Relaxed surfaces of In3GaP4 (P-43m)

Miller indices refer to the conventional cell with roughly a = 6.0 Å. A slab's termination, or an adsorbate's site, needn't be the most stable one. Unless it was free, the lattice is the bulk crystal's, which may come from another functional.

A (110) slab (3 Ga, 9 In and 12 P atoms), relaxed in r2SCAN+rVV10 with the first 8 atoms held:
24
Lattice="6.0319 0 0 0 8.5303 0 0 0 25.1072" pbc="T T F"
P 4.45 2.237 11.435
In 0 4.265 11.435
Ga 3.016 4.265 11.435
P 4.45 6.293 11.435
P 1.582 4.265 13.463
In 3.016 2.133 13.568
In 3.016 6.398 13.568
P 1.582 0 13.672
P 4.315 1.952 7
P 4.315 6.578 7
Ga 3.044 0 7.133
In 5.736 0 7.814
P 1.702 0 9.204
In 3.101 2.206 9.225
In 3.101 6.325 9.225
P 1.58 4.265 9.411
Ga 3.093 0 15.695
P 4.469 2.058 15.695
P 4.469 6.472 15.695
In 0.042 0 15.758
In 2.737 2.472 17.539
In 2.737 6.058 17.539
P 1.743 0 17.669
P 1.563 4.265 18.634

A (211) slab (5 Ga, 15 In and 20 P atoms), relaxed in r2SCAN+rVV10 with the first 16 atoms held:
40
Lattice="8.5303 0 0 0 10.4475 0 0 0 25.4212" pbc="T T F"
P 2.237 6.052 10.804
P 6.293 6.052 10.804
In 2.133 3.482 10.864
In 6.398 3.482 10.864
Ga 0 1.741 12.095
In 4.265 6.965 12.095
P 0 9.705 12.095
P 4.265 9.534 12.215
In 2.133 0 13.326
In 6.398 0 13.326
P 2.028 2.569 13.266
P 6.502 2.569 13.266
In 0 3.482 14.557
P 4.265 6.222 14.557
Ga 4.265 8.706 14.557
P 0 6.052 14.678
P 0 6.425 6.944
Ga 0 8.772 7.038
In 4.265 3.734 7.052
P 4.265 6.319 7.365
P 1.951 9.65 8.054
P 6.58 9.65 8.054
In 1.951 7.11 8.469
In 6.579 7.11 8.469
P 4.265 2.911 9.528
Ga 4.265 5.361 9.574
In 0 10.332 9.587
P 0 2.523 9.799
P 2.269 9.502 15.74
P 6.261 9.502 15.74
In 2.147 6.835 15.823
In 6.384 6.835 15.823
In 4.265 0.188 16.82
P 0 2.809 17.039
Ga 0 5.305 17.319
In 2.408 3.53 17.762
In 6.122 3.53 17.762
P 2.097 5.949 18.209
P 6.433 5.949 18.209
P 4.265 2.013 18.468

A (210) slab (8 Ga, 24 In and 32 P atoms), relaxed in r2SCAN+rVV10 with the first 26 atoms held:
64
Lattice="12.0637 0 0 0 13.4877 0 0 0 25.1301" pbc="T T F"
P 1.582 11.497 11.018
P 7.614 11.497 11.018
P 4.45 4.82 11.15
P 10.482 4.82 11.15
In 3.016 0 11.792
In 9.048 0 11.792
In 0 6.744 11.792
Ga 3.016 6.744 11.792
In 6.032 6.744 11.792
Ga 9.048 6.744 11.792
P 4.45 8.668 12.433
P 10.482 8.668 12.433
P 1.582 1.99 12.565
P 7.614 1.99 12.565
In 3.016 4.046 13.14
In 9.048 4.046 13.14
P 1.582 6.102 13.716
P 7.614 6.102 13.716
P 4.45 12.912 13.848
P 10.482 12.912 13.848
In 0 1.349 14.489
Ga 3.016 1.349 14.489
In 6.032 1.349 14.489
Ga 9.048 1.349 14.489
In 3.016 8.093 14.489
In 9.048 8.093 14.489
P 1.437 12.948 7.234
P 9.248 3.922 7.265
P 1.345 3.333 8.101
P 10.255 10.518 8.257
P 4.534 10.243 8.504
Ga 2.709 11.598 8.484
In 2.603 1.244 8.622
In 10.939 3.125 8.907
In 8.734 5.508 8.91
Ga 8.983 12.238 9.087
In 11.973 12.239 9.208
In 2.53 4.99 9.44
P 10.297 0.643 9.685
In 5.497 12.186 9.814
P 1.611 7.349 9.885
P 7.619 7.481 9.93
P 4.663 1.055 10.09
In 9.217 9.511 10.338
In 3.073 9.488 10.479
P 4.426 3.257 15.112
P 10.465 3.317 15.143
P 7.494 10.124 15.19
P 1.5 10.013 15.278
In 9.06 12.131 15.928
In 2.92 12.214 15.863
In 11.291 9.401 15.973
P 1.581 0.826 16.388
P 7.674 0.877 16.437
In 5.52 9.622 16.57
P 4.118 7.518 16.735
In 8.49 3.355 16.772
P 7.398 5.706 16.943
In 2.428 3.486 17.012
Ga 8.609 9.148 17.165
Ga 2.8 9.401 17.227
P 9.059 6.821 17.437
P 10.183 10.757 17.809
P 4.078 11.219 17.912

A (100) slab (6 Ga, 18 In and 24 P atoms), relaxed in r2SCAN+rVV10:
48
Lattice="8.5303 0 0 0 8.5303 0 0 0 32.4356" pbc="T T F"
In 4.265 0 7.453
P 2.108 4.265 8.592
P 6.423 4.265 8.592
P 2.247 0 8.962
P 6.283 0 8.962
Ga 0 4.265 9.661
In 2.245 2.356 10.234
In 6.285 2.356 10.234
In 2.245 6.174 10.234
In 6.285 6.174 10.234
Ga 4.265 0 10.376
P 0 2.283 11.473
P 0 6.247 11.473
P 4.265 2.033 11.758
P 4.265 6.497 11.758
In 0 4.265 13.055
In 4.265 0 13.331
P 2.026 4.265 14.72
P 6.504 4.265 14.72
P 2.235 0 14.851
P 6.296 0 14.851
Ga 0 4.265 16.109
In 2.174 2.174 16.218
In 6.357 2.174 16.218
In 2.174 6.357 16.218
In 6.357 6.357 16.218
Ga 4.265 0 16.326
P 0 2.235 17.585
P 0 6.296 17.585
P 4.265 2.026 17.716
P 4.265 6.504 17.716
In 0 4.265 19.105
In 4.265 0 19.381
P 2.033 4.265 20.677
P 6.497 4.265 20.677
P 2.283 0 20.963
P 6.247 0 20.963
Ga 0 4.265 22.059
In 2.356 2.245 22.201
In 6.174 2.245 22.201
In 2.356 6.285 22.201
In 6.174 6.285 22.201
Ga 4.265 0 22.775
P 0 2.247 23.473
P 0 6.283 23.473
P 4.265 2.108 23.844
P 4.265 6.423 23.844
In 0 4.265 24.982

A (311) slab (6 Ga, 18 In and 24 P atoms), relaxed in r2SCAN+rVV10 with the first 20 atoms held:
48
Lattice="8.5303 0 0 4.2652 14.146 0 0 0 25.1631" pbc="T T F"
P 6.502 8.328 10.718
P 10.559 8.328 10.718
P 4.265 1.412 10.807
P 8.53 1.223 10.896
Ga 4.265 3.858 11.24
In 2.133 1.929 12.149
In 6.398 1.929 12.149
In 8.53 9.002 12.149
P 2.237 4.47 12.537
P 6.293 4.47 12.537
P 4.265 11.7 12.626
P 8.53 11.511 12.715
Ga 0 0 13.058
In 4.265 5.144 13.968
In 6.398 12.217 13.968
In 10.663 12.217 13.968
P 2.028 0.612 14.356
P 6.502 0.612 14.356
P 8.53 7.842 14.445
P 4.265 7.653 14.534
P 4.265 9.468 7.076
P 8.53 9.459 7.47
Ga 4.265 11.748 7.518
In 4.265 2.55 8.375
In 6.245 9.873 8.687
In 10.815 9.873 8.687
P 6.206 12.464 8.665
P 10.855 12.464 8.665
P 8.53 5.529 8.771
P 4.265 5.102 9.204
Ga 8.53 7.884 9.188
In 1.983 5.783 10.322
In 6.548 5.783 10.322
In 4.265 12.805 10.309
Ga 8.53 10.264 14.921
In 8.53 1.494 15.617
In 6.393 8.224 15.782
In 10.667 8.224 15.782
P 6.521 10.825 16.142
P 10.54 10.825 16.142
P 4.265 4.042 16.301
Ga 4.265 6.453 17.015
In 1.863 4.615 17.131
In 6.667 4.615 17.131
P 8.53 2.993 17.557
In 8.53 11.615 17.744
P 2.157 6.921 17.981
P 6.373 6.921 17.981
